Relaxed surfaces of CrSi63 (P-43m)

Miller indices refer to the conventional cell with roughly a = 10.9 Å. A slab's termination, or an adsorbate's site, needn't be the most stable one. Unless it was free, the lattice is the bulk crystal's, which may come from another functional.

A (100) slab (2 Cr and 126 Si atoms), relaxed in r2SCAN with the first 64 atoms held:
128
Lattice="10.8974 0 0 0 10.8974 0 0 0 34.7449" pbc="T T F"
Si 1.362 1.362 12.621
Si 6.806 1.362 12.625
Si 4.086 4.086 12.62
Si 9.535 4.091 12.625
Si 1.362 6.806 12.625
Si 6.811 6.811 12.62
Si 4.091 9.535 12.625
Si 9.536 9.536 12.621
Si 0 0 13.982
Si 5.449 0 13.982
Si 2.723 2.723 13.983
Si 8.174 2.723 13.982
Si 0 5.449 13.982
Si 5.449 5.449 13.982
Si 2.723 8.174 13.982
Si 8.174 8.174 13.983
Si 4.091 1.362 15.34
Si 9.536 1.362 15.343
Si 1.362 4.091 15.34
Si 6.811 4.086 15.345
Si 4.086 6.811 15.345
Si 9.535 6.806 15.34
Si 1.362 9.536 15.343
Si 6.806 9.535 15.34
Si 8.166 0.004 16.699
Si 5.448 2.723 16.707
Si 10.894 2.732 16.699
Si 2.723 5.448 16.707
Si 8.174 5.449 16.707
Si 0.004 8.166 16.699
Si 5.449 8.174 16.707
Si 2.732 10.894 16.699
Si 1.394 1.394 18.037
Si 9.504 9.504 18.037
Si 6.81 1.362 18.069
Si 4.091 4.091 18.069
Si 9.536 4.088 18.069
Si 1.362 6.81 18.069
Si 6.806 6.806 18.069
Si 4.088 9.536 18.069
Cr 0 0 19.431
Si 5.449 0 19.431
Si 2.732 2.732 19.435
Si 8.166 2.732 19.427
Si 0 5.449 19.431
Si 5.449 5.449 19.431
Si 2.732 8.166 19.427
Si 8.166 8.166 19.435
Si 4.088 1.362 20.793
Si 9.504 1.394 20.824
Si 1.362 4.088 20.793
Si 6.806 4.091 20.793
Si 4.091 6.806 20.793
Si 9.536 6.81 20.793
Si 1.394 9.504 20.824
Si 6.81 9.536 20.793
Si 2.732 0.004 22.163
Si 0.004 2.732 22.163
Si 5.449 2.723 22.154
Si 2.723 5.449 22.154
Si 8.174 5.448 22.154
Si 5.448 8.174 22.154
Si 10.894 8.166 22.163
Si 8.166 10.894 22.163
Si 7.153 0.786 7.53
Si 10.112 3.745 7.53
Si 0.71 2.007 7.611
Si 3.595 4.953 7.627
Si 5.944 7.303 7.627
Si 8.891 10.187 7.611
Cr 0.373 10.524 7.948
Si 3.399 7.498 7.966
Si 1.055 7.995 7.975
Si 2.902 9.842 7.975
Si 8.284 2.614 8.462
Si 2.651 2.979 8.502
Si 7.919 8.246 8.502
Si 5.628 5.269 8.643
Si 0.023 5.713 8.555
Si 5.185 10.875 8.555
Si 9.762 1.135 9.664
Si 4.014 1.526 9.855
Si 6.972 3.925 9.92
Si 9.372 6.883 9.855
Si 1.275 9.623 9.932
Si 1.282 4.255 9.954
Si 4.227 6.67 9.972
Si 6.642 9.616 9.954
Si 2.757 0.035 11.25
Si 8.211 0.021 11.204
Si 10.877 2.687 11.204
Si 10.862 8.14 11.25
Si 5.454 2.728 11.264
Si 8.169 5.443 11.264
Si 2.729 5.459 11.317
Si 5.438 8.169 11.317
Si 6.798 1.363 23.456
Si 9.534 4.099 23.456
Si 1.363 6.798 23.456
Si 4.1 9.534 23.456
Si 1.375 1.375 23.584
Si 4.098 4.098 23.597
Si 6.799 6.799 23.597
Si 9.523 9.523 23.584
Si 5.449 0 24.797
Si 8.133 2.765 24.755
Si 0 5.449 24.797
Si 2.764 8.133 24.755
Si 0 0 24.954
Si 2.732 2.732 25.012
Si 5.449 5.449 25.047
Si 8.166 8.166 25.012
Si 9.474 1.423 26.225
Si 1.423 9.474 26.225
Si 4.226 1.384 26.309
Si 6.893 4.004 26.304
Si 1.384 4.226 26.309
Si 9.513 6.671 26.309
Si 4.004 6.893 26.303
Si 6.671 9.513 26.309
Si 7.397 0.713 27.013
Si 10.184 3.501 27.013
Si 0.713 7.397 27.013
Si 3.501 10.184 27.013
Si 5.895 2.337 27.697
Si 8.561 5.003 27.697
Si 2.337 5.895 27.696
Si 5.003 8.561 27.696
